Relaxed crystal structures

BaSn3S4 (Pm), relaxed in r2SCAN+rVV10:
{"group": "Pm", "cell": {"a": 4.494, "b": 4.085, "c": 11.509, "beta": 91.46}, "sites": [["Ba", "1a", 0, 0, 0], ["Sn", "1a", 0.209, 0, 0.5109], ["Sn", "1b", 0.541, 0.5, 0.7195], ["Sn", "1b", 0.7319, 0.5, 0.2431], ["S", "1a", 0.367, 0, 0.252], ["S", "1a", 0.9187, 0, 0.7248], ["S", "1b", 0.4949, 0.5, 0.9399], ["S", "1b", 0.8462, 0.5, 0.4586]]}

Cd3BeS4 (Pmn21), relaxed in r2SCAN+rVV10:
{"group": "Pmn2_1", "cell": {"a": 7.875, "b": 6.834, "c": 6.476}, "sites": [["Cd", "4b", 0.2471, 0.3273, 0.995], ["Cd", "2a", 0.5, 0.8471, 0.9906], ["Be", "2a", 0, 0.8268, -0.0089], ["S", "4b", 0.2225, 0.6813, 0.884], ["S", "2a", 0, 0.1185, 0.8809], ["S", "2a", 0.5, 0.1784, 0.8177]]}

Hg3BeS4 (I-42m), relaxed in r2SCAN+rVV10:
{"group": "I-42m", "cell": {"a": 5.636, "c": 11.13}, "sites": [["Hg", "2a", 0, 0, 0], ["Hg", "4d", 0, 0.5, 0.25], ["Be", "2b", 0, 0, 0.5], ["S", "8i", 0.2166, 0.2166, 0.3899]]}

Hg3BeS4 (I-42m), relaxed in PBEsol:
{"group": "I-42m", "cell": {"a": 5.607, "c": 11.119}, "sites": [["Hg", "2a", 0, 0, 0], ["Hg", "4d", 0, 0.5, 0.25], ["Be", "2b", 0, 0, 0.5], ["S", "8i", 0.2169, 0.2169, 0.3898]]}
